Relaxed point defects in SrNb2O6 (P21/c)

Each is one defect in a periodic cell, named by the atoms that it adds and removes. Nearby atoms may have rearranged, and its site needn't be the most stable one. Unless it was free, the lattice is the bulk crystal's, which may come from another functional.

One interstitial Ga atom (GaNb16O48Sr8, charge +3), loosely relaxed in r2SCAN:
73
Lattice="7.717 -5.6007 0.0029 7.717 5.6007 0.0029 -0.0649 0 11.0457" pbc="T T T"
O 7.417 -4.07 0.284
Sr 1.919 0.163 0.342
O 4.15 1.536 0.311
O 7.401 1.581 0.278
Sr 9.644 0.169 0.417
O 12.18 1.245 0.699
O 5.742 -1.952 1.445
O 5.776 3.926 1.354
Nb 7.558 -2.601 1.525
Nb 7.669 2.996 1.538
O 9.632 -2.977 1.627
Nb 11.471 -2.672 1.57
Nb 3.844 -2.598 1.645
O 9.623 2.597 1.598
Ga 12.93 0.03 1.938
O 3.399 -0.77 2.32
O 8.106 -0.746 2.304
O 8.115 4.885 2.282
O 11.19 -0.707 2.395
O 7.249 -3.558 3.144
O 7.219 2.067 3.12
O 4.279 2.062 3.176
O 11.904 2.056 3.267
O 13.436 -0.098 3.729
O 5.708 -0.233 3.837
Nb 7.804 -5.373 3.903
Nb 3.762 0.205 3.934
Nb 7.582 0.158 3.885
O 1.901 0.88 4.063
O 9.512 0.897 4.11
Nb 11.255 0.289 4.166
Sr 5.75 -2.613 5.119
Sr 5.745 3.048 5.063
O 3.535 -1.211 5.207
O 7.93 -1.223 5.187
O 7.894 4.377 5.178
O 11.234 -1.258 5.28
O 7.406 -4.36 5.75
O 7.354 1.248 5.762
O 11.768 1.236 5.84
O 4.101 1.265 5.789
Sr 9.553 2.652 5.949
Sr 9.58 -3.003 5.954
O 5.735 -0.818 6.924
O 13.43 -0.774 7.006
Nb 7.741 5.437 7.047
Nb 3.962 -0.161 7.073
Nb 7.7 -0.137 7.067
O 1.89 0.17 7.077
O 9.578 0.224 7.109
Nb 11.602 -0.286 7.167
O 3.387 -2.054 7.787
O 8.063 -2.036 7.808
O 8.042 3.541 7.816
O 11.074 -2.064 7.865
O 7.329 -4.793 8.627
O 7.261 0.715 8.717
O 4.147 0.68 8.763
O 11.823 0.72 8.774
Nb 11.552 2.625 9.325
Nb 7.799 -2.974 9.416
O 5.719 -2.677 9.389
Nb 7.814 2.544 9.418
O 5.723 2.898 9.366
Nb 3.841 2.586 9.475
O 9.589 -3.615 9.64
O 9.625 1.944 9.657
Sr 13.561 -0.304 10.159
Sr 5.731 -0.226 10.589
O 7.943 4.01 10.689
O 3.54 -1.768 10.8
O 7.897 -1.564 10.754
O 11.264 -1.591 10.761

One interstitial Ga atom (GaNb16O48Sr8, charge +1), loosely relaxed in r2SCAN:
73
Lattice="7.717 -5.6007 0.0029 7.717 5.6007 0.0029 -0.0649 0 11.0457" pbc="T T T"
O 4.098 1.607 0.231
O 7.465 1.604 0.247
O 7.455 -4.056 0.298
O 11.83 1.542 0.289
Sr 1.96 0.21 0.418
Sr 9.604 0.207 0.421
O 5.794 3.636 1.425
O 5.79 -2.007 1.452
O 9.649 -2.993 1.645
Nb 7.784 -2.657 1.604
Nb 3.972 -2.634 1.587
Nb 11.712 -2.574 1.55
O 9.653 2.593 1.649
Nb 7.785 2.988 1.573
Ga 5.827 0.176 1.965
O 3.492 -0.76 2.345
O 11.121 -0.748 2.322
O 8.132 4.874 2.32
O 8.053 -0.741 2.368
O 7.288 -3.556 3.216
O 4.26 2.012 3.16
O 7.284 2.005 3.15
O 11.984 2.031 3.22
Nb 7.646 -5.443 3.935
O 5.794 -0.2 3.94
O 13.47 -0.249 3.866
Nb 11.509 0.169 3.937
Nb 3.648 0.217 4.004
Nb 7.832 0.191 4.062
O 1.877 0.838 4.11
O 9.647 0.851 4.126
Sr 5.781 -2.58 5.113
Sr 5.781 2.97 5.083
O 3.562 -1.253 5.25
O 11.282 -1.248 5.225
O 7.975 4.349 5.215
O 8.005 -1.269 5.284
O 7.408 -4.38 5.802
O 4.096 1.241 5.786
O 7.45 1.232 5.819
O 11.848 1.233 5.807
Sr 9.626 -3.022 5.992
Sr 9.647 2.6 5.991
O 13.5 -0.849 6.925
O 5.778 -0.792 6.994
Nb 3.97 -0.217 7.096
Nb 11.729 -0.204 7.102
O 1.905 0.201 7.129
Nb 7.756 5.426 7.118
Nb 7.802 -0.183 7.163
O 9.646 0.218 7.156
O 11.098 -2.013 7.827
O 8.097 3.545 7.829
O 3.417 -2.026 7.859
O 8.08 -2.048 7.874
O 7.279 -4.893 8.736
O 11.95 0.745 8.729
O 4.178 0.831 8.658
O 7.312 0.786 8.709
O 5.725 -2.659 9.392
O 5.712 3.035 9.4
Nb 7.591 -3.002 9.477
Nb 3.623 2.645 9.457
Nb 11.349 2.567 9.475
Nb 7.579 2.687 9.458
O 9.568 -3.619 9.616
O 9.566 1.982 9.615
Sr 5.7 -0.258 10.241
Sr 13.439 -0.192 10.63
O 3.541 -1.576 10.753
O 7.895 -1.577 10.769
O 11.224 -1.516 10.758
O 7.936 4.077 10.761

One interstitial Ga atom (GaNb16O48Sr8, charge +2, atomic moments summing to 0.8 μB), loosely relaxed in r2SCAN:
73
Lattice="7.717 -5.6007 0.0029 7.717 5.6007 0.0029 -0.0649 0 11.0457" pbc="T T T"
O 7.432 -4.051 0.305
O 4.131 1.572 0.273
O 7.42 1.561 0.293
O 11.845 1.555 0.299
Sr 1.949 0.194 0.41
Sr 9.604 0.192 0.418
O 5.773 -1.907 1.41
O 5.797 3.653 1.431
Nb 7.778 -2.662 1.589
Nb 3.886 -2.648 1.582
Nb 11.709 -2.593 1.56
Nb 7.71 2.979 1.574
O 9.64 -2.951 1.656
O 9.651 2.635 1.654
Ga 5.918 -0.094 2.073
O 3.564 -0.707 2.317
O 7.919 -0.672 2.33
O 11.127 -0.748 2.323
O 8.133 4.865 2.321
O 7.267 -3.553 3.192
O 4.283 2.018 3.164
O 7.262 2 3.155
O 12.005 2.039 3.192
Nb 7.678 -5.439 3.93
O 13.485 -0.253 3.864
O 5.781 -0.205 3.936
Nb 11.569 0.154 3.931
Nb 3.65 0.235 4.008
Nb 7.898 0.247 4.11
O 1.877 0.864 4.087
O 9.672 0.872 4.098
Sr 5.786 -2.58 5.113
Sr 5.784 2.978 5.107
O 3.554 -1.241 5.238
O 11.283 -1.243 5.219
O 7.983 4.357 5.211
O 8.021 -1.259 5.266
O 7.415 -4.372 5.798
O 4.097 1.247 5.782
O 7.452 1.235 5.809
O 11.847 1.236 5.798
Sr 9.633 -3.016 5.993
Sr 9.658 2.614 5.998
O 13.499 -0.837 6.928
O 5.781 -0.784 6.981
Nb 3.972 -0.214 7.091
Nb 11.729 -0.194 7.101
O 1.905 0.199 7.127
Nb 7.756 5.44 7.113
Nb 7.807 -0.204 7.178
O 9.641 0.221 7.15
O 3.416 -2.027 7.848
O 11.103 -2.011 7.837
O 8.084 3.542 7.828
O 8.086 -2.055 7.865
O 7.284 -4.891 8.742
O 11.945 0.75 8.73
O 4.172 0.822 8.661
O 7.318 0.766 8.719
O 5.722 -2.649 9.386
Nb 7.584 2.675 9.443
O 5.716 3 9.408
Nb 7.582 -3.002 9.472
Nb 3.621 2.638 9.454
Nb 11.343 2.576 9.462
O 9.57 -3.62 9.638
O 9.563 1.972 9.634
Sr 5.684 -0.245 10.249
Sr 13.432 -0.201 10.614
O 3.524 -1.575 10.738
O 7.894 -1.58 10.762
O 11.234 -1.539 10.767
O 7.926 4.044 10.766

One interstitial Ga atom (GaNb16O48Sr8, charge +3), loosely relaxed in HSE06:
73
Lattice="7.717 -5.6007 0.0029 7.717 5.6007 0.0029 -0.0649 0 11.0457" pbc="T T T"
O 7.447 -4.052 0.273
Sr 1.921 0.154 0.331
O 4.131 1.533 0.297
O 7.415 1.59 0.269
Sr 9.644 0.162 0.41
O 12.196 1.207 0.757
O 5.745 -1.987 1.446
O 5.771 3.896 1.366
Nb 7.558 -2.613 1.52
Nb 7.69 2.986 1.531
O 9.64 -2.956 1.615
Nb 11.471 -2.691 1.563
O 9.633 2.599 1.583
Nb 3.859 -2.627 1.651
Ga 12.913 -0.032 1.948
O 3.427 -0.807 2.339
O 8.079 -0.755 2.318
O 8.11 4.863 2.302
O 11.19 -0.735 2.427
O 7.292 -3.564 3.132
O 7.242 2.051 3.096
O 4.257 2.03 3.155
O 11.867 2.061 3.286
O 13.439 -0.074 3.711
Nb 7.795 -5.38 3.902
O 5.706 -0.21 3.858
Nb 7.569 0.148 3.885
Nb 3.752 0.189 3.934
O 1.896 0.84 4.065
O 9.506 0.869 4.125
Nb 11.243 0.294 4.169
Sr 5.751 -2.614 5.128
Sr 5.737 3.036 5.052
O 3.546 -1.203 5.215
O 7.913 -1.211 5.195
O 7.872 4.387 5.186
O 11.245 -1.243 5.29
O 7.412 -4.363 5.744
O 7.362 1.248 5.759
O 11.752 1.23 5.838
O 4.083 1.263 5.777
Sr 9.577 -2.993 5.948
Sr 9.546 2.662 5.951
O 5.731 -0.782 6.925
O 13.425 -0.741 7.013
Nb 7.75 5.453 7.046
Nb 3.971 -0.146 7.066
Nb 7.71 -0.122 7.062
O 1.883 0.159 7.063
O 9.574 0.209 7.102
Nb 11.612 -0.28 7.168
O 3.405 -2.027 7.786
O 8.04 -2.016 7.82
O 8.021 3.565 7.832
O 11.094 -2.042 7.876
O 7.342 -4.778 8.615
O 4.133 0.709 8.739
O 7.276 0.745 8.696
O 11.806 0.737 8.768
Nb 11.56 2.639 9.303
Nb 7.813 -2.967 9.414
O 5.711 -2.698 9.388
Nb 7.822 2.557 9.419
O 5.715 2.906 9.383
Nb 3.853 2.603 9.477
O 9.587 -3.587 9.629
O 9.618 1.975 9.639
Sr 13.566 -0.283 10.158
Sr 5.732 -0.221 10.589
O 7.931 4.008 10.698
O 3.561 -1.803 10.805
O 7.883 -1.566 10.751
O 11.267 -1.599 10.768

One interstitial Ga atom (GaNb16O48Sr8, charge +2, atomic moments summing to 0.7 μB), loosely relaxed in HSE06:
73
Lattice="7.717 -5.6007 0.0029 7.717 5.6007 0.0029 -0.0649 0 11.0457" pbc="T T T"
O 7.449 -4.047 0.295
O 4.112 1.584 0.26
O 7.446 1.575 0.282
O 11.834 1.56 0.292
Sr 1.949 0.186 0.404
Sr 9.609 0.183 0.411
O 5.774 -1.947 1.431
O 5.799 3.621 1.428
O 9.64 -2.94 1.638
Nb 3.881 -2.661 1.577
Nb 7.79 -2.677 1.584
Nb 11.72 -2.606 1.552
O 9.653 2.649 1.634
Nb 7.716 2.966 1.57
Ga 5.922 -0.165 2.089
O 11.153 -0.772 2.344
O 3.567 -0.736 2.342
O 8.108 4.843 2.341
O 7.915 -0.703 2.352
O 4.259 1.993 3.139
O 7.29 1.983 3.136
O 7.293 -3.577 3.174
O 11.978 2.013 3.171
Nb 7.669 -5.451 3.934
O 5.778 -0.199 3.923
O 13.48 -0.234 3.884
Nb 11.568 0.141 3.935
Nb 3.639 0.228 4.009
Nb 7.898 0.24 4.114
O 1.875 0.829 4.092
O 9.664 0.834 4.102
Sr 5.786 -2.586 5.107
Sr 5.781 2.974 5.103
O 3.565 -1.233 5.246
O 11.295 -1.235 5.228
O 7.967 4.365 5.221
O 8.009 -1.252 5.274
O 7.425 -4.377 5.794
O 4.085 1.24 5.77
O 7.459 1.23 5.798
O 11.833 1.23 5.793
Sr 9.632 -3.008 5.998
Sr 9.657 2.626 6.007
O 13.496 -0.806 6.935
O 5.776 -0.753 6.985
Nb 3.979 -0.205 7.086
Nb 11.737 -0.184 7.098
O 1.902 0.188 7.119
O 9.633 0.21 7.142
Nb 7.765 5.454 7.113
Nb 7.814 -0.189 7.176
O 8.063 3.566 7.847
O 3.433 -2 7.871
O 8.063 -2.023 7.885
O 11.12 -1.987 7.857
O 4.16 0.84 8.641
O 7.304 -4.86 8.724
O 7.332 0.787 8.706
O 11.928 0.777 8.709
O 5.728 -2.648 9.405
Nb 7.575 2.689 9.449
O 5.721 2.99 9.417
Nb 7.573 -2.986 9.479
Nb 3.616 2.647 9.457
Nb 11.338 2.588 9.467
O 9.571 -3.584 9.632
O 9.569 2.007 9.628
Sr 5.684 -0.223 10.236
Sr 13.433 -0.192 10.615
O 3.542 -1.579 10.746
O 7.88 -1.582 10.771
O 11.248 -1.543 10.77
O 7.914 4.044 10.771

One interstitial Ga atom (GaNb16O48Sr8, charge +1), loosely relaxed in HSE06:
73
Lattice="7.717 -5.6007 0.0029 7.717 5.6007 0.0029 -0.0649 0 11.0457" pbc="T T T"
O 4.081 1.617 0.223
O 7.487 1.616 0.237
O 7.47 -4.05 0.29
O 11.817 1.55 0.283
Sr 1.961 0.204 0.416
Sr 9.605 0.201 0.42
O 5.791 3.603 1.426
Nb 11.719 -2.587 1.547
O 5.788 -2.051 1.456
O 9.645 -2.981 1.633
Nb 7.789 -2.667 1.6
Nb 3.98 -2.641 1.586
O 9.652 2.61 1.637
Nb 7.792 2.976 1.57
Ga 5.826 0.169 1.964
O 11.143 -0.773 2.342
O 8.11 4.849 2.339
O 3.507 -0.784 2.37
O 8.04 -0.768 2.39
O 4.237 1.99 3.141
O 7.308 1.984 3.131
O 7.311 -3.582 3.196
O 11.962 2.005 3.199
Nb 7.635 -5.456 3.939
O 5.799 -0.185 3.938
O 13.469 -0.237 3.882
Nb 11.504 0.157 3.941
Nb 3.641 0.208 4.009
Nb 7.828 0.178 4.063
O 1.878 0.803 4.11
O 9.646 0.816 4.124
Sr 5.781 -2.586 5.102
Sr 5.78 2.962 5.085
O 11.293 -1.241 5.233
O 7.961 4.355 5.224
O 7.995 -1.262 5.291
O 3.572 -1.245 5.259
O 7.42 -4.386 5.795
O 4.084 1.231 5.778
O 7.464 1.222 5.807
O 11.835 1.225 5.8
Sr 9.627 -3.018 5.999
Sr 9.646 2.605 5.996
O 13.497 -0.816 6.93
O 5.773 -0.762 6.993
Nb 3.976 -0.208 7.096
Nb 11.733 -0.194 7.101
O 1.902 0.188 7.12
O 9.639 0.205 7.147
Nb 7.764 5.439 7.116
Nb 7.806 -0.171 7.164
O 11.117 -1.99 7.846
O 8.077 3.569 7.846
O 3.436 -2.003 7.88
O 8.059 -2.022 7.894
O 4.163 0.852 8.639
O 7.298 -4.866 8.717
O 7.327 0.809 8.692
O 11.933 0.769 8.71
O 5.73 -2.665 9.406
O 5.717 3.025 9.413
Nb 7.583 -2.988 9.482
Nb 11.345 2.579 9.479
Nb 3.618 2.653 9.46
Nb 7.572 2.698 9.461
O 9.569 -3.584 9.612
O 9.571 2.017 9.612
Sr 5.7 -0.243 10.224
Sr 13.437 -0.183 10.63
O 3.554 -1.582 10.761
O 7.881 -1.582 10.777
O 11.236 -1.523 10.765
O 7.923 4.073 10.768
